Crystal record: AgHgS (Ima2)

This crystal was modelled from AgAuS (P21/m; itself a constructed crystal) by rearranging the Ag and Au atoms into a pattern of space group P1, then replacing Au by Hg.

How was it computed?
We optimised the atoms and lattice with plane-wave r2SCAN+D3(BJ) in VASP, keeping the symmetry. We then ran the hybrid HSE06+D3(BJ) (VASP) on the result.

Computing times, on virtual CPUs of a shared Intel Xeon server
Method | k-points | One run
r2SCAN+D3(BJ) (VASP) | 6×6×6 | 3.8 min on 16 CPUs
TPSS (VASP) | 6×6×6 | 6.3 min on 4 CPUs
SCAN+rVV10 (VASP) | 6×6×6 | 3.3 min on 16 CPUs
TPSSh (VASP) | 3×3×3 | 5.3 min on 16 CPUs
HSE06+D3(BJ) (VASP) | 3×3×3 | 14 min on 16 CPUs
One run is the wall time to compute the 12-atom cell from scratch, at fixed geometry with those k-points, plus any analysis of its bands, orbitals and charges, which differs between methods.

An atom moved by 2.0 Å as the cell relaxed, so its bonds may not be those that it was built with. The cell's proportions changed by 24% as it relaxed. A machine-learned potential finds that this structure, once disturbed, distorts and gains at least 33 meV per atom. Relaxed with rev-vdW-DF2 (Quantum ESPRESSO) in place of rev-vdW-DF2 (VASP), this cell has proportions that differ by 2%, so its geometry is uncertain. Spin-orbit coupling is left out of the properties listed below, though the crystal holds Hg. The formation energy's elemental references include the S8 molecule. Optical values are for the mean permittivity over polarisations, from direct transitions, broadened by 0.1 eV or more, and lack excitons, local fields and phonons. They have a k-mesh of their own (8×8×8), which can leave them a few per cent off. For HSE06+D3(BJ) they come from the transitions of r2SCAN+D3(BJ), all moved by the difference between the direct gaps, which can jump by a few tenths of an eV where that gap changes its k-point or its bands. The onset of absorption is not the band gap. In tests on known crystals, it was typically 23% too low in PBEsol and 8% too low in r2SCAN, but 9% too high with the hybrid HSE06.

What does the calculation predict?
Band gap (eV): r2SCAN+D3(BJ) gives 1.30, HSE06+D3(BJ) gives 1.70
Formation energy (eV/atom): r2SCAN+D3(BJ) gives −0.082
Volume per atom (Å³): r2SCAN+D3(BJ) gives 25.02
Onset of strong absorption (10 per μm), in eV: r2SCAN+D3(BJ) gives 1.91, HSE06+D3(BJ) gives 2.24

In r2SCAN+D3(BJ) the gap is indirect; the valence edge is mainly S p and Ag d. Local-orbital vdW-DF-cx in the program SIESTA has no result, as it relaxes the crystal to another structure.

What is known of its stability?
At 0 K, the machine-learned potential MACE-MPA-0+D3(BJ) finds it unstable, with imaginary vibration at the zone centre (down to 38i cm⁻¹).

Where are the atoms?
The crystal is orthorhombic (Ima2). Its primitive cell in fractional coordinates:
a, b, c = 7.391, 7.391, 7.391 Å; α, β, γ = 65.85°, 82.71°, 117.64°
S 0.3715 0.6579 0.9706
S 0.1288 0.3468 0.5244
S 0.8715 0.8421 0.2864
S 0.6288 0.1532 0.218
Ag 0.0123 0.25 0.2377
Ag 0.0112 0.0859 0.9029
Ag 0.5112 0.4141 0.0747
Ag 0.5123 0.75 0.2377
Hg 0.9839 0.75 0.7661
Hg 0.9923 0.5886 0.419
Hg 0.4923 0.9114 0.5963
Hg 0.4839 0.25 0.7661